Relaxed crystal structures

HfPdSb (Pnma), relaxed in r2SCAN:
{"group": "Pnma", "cell": {"a": 6.642, "b": 4.394, "c": 7.948}, "sites": [["Hf", "4c", 0.0166, 0.25, 0.2079], ["Pd", "4c", 0.1661, 0.25, 0.5753], ["Sb", "4c", 0.2578, 0.25, 0.9]]}

CaPdSn (F-43m), relaxed in r2SCAN:
{"group": "F-43m", "cell": {"a": 6.657}, "sites": [["Ca", "4b", 0.5, 0.5, 0.5], ["Pd", "4c", 0.25, 0.25, 0.25], ["Sn", "4a", 0, 0, 0]]}

PdAlSi (F-43m), relaxed in PBEsol:
{"group": "F-43m", "cell": {"a": 5.774}, "sites": [["Al", "4b", 0.5, 0.5, 0.5], ["Pd", "4c", 0.25, 0.25, 0.25], ["Si", "4a", 0, 0, 0]]}

MgPdSn (P63mc), relaxed in PBEsol:
{"group": "P6_3mc", "cell": {"a": 4.568, "c": 6.361}, "sites": [["Mg", "2a", 0, 0, 0.24], ["Pd", "2b", "1/3", "2/3", 0.0441], ["Sn", "2b", "1/3", "2/3", 0.481]]}
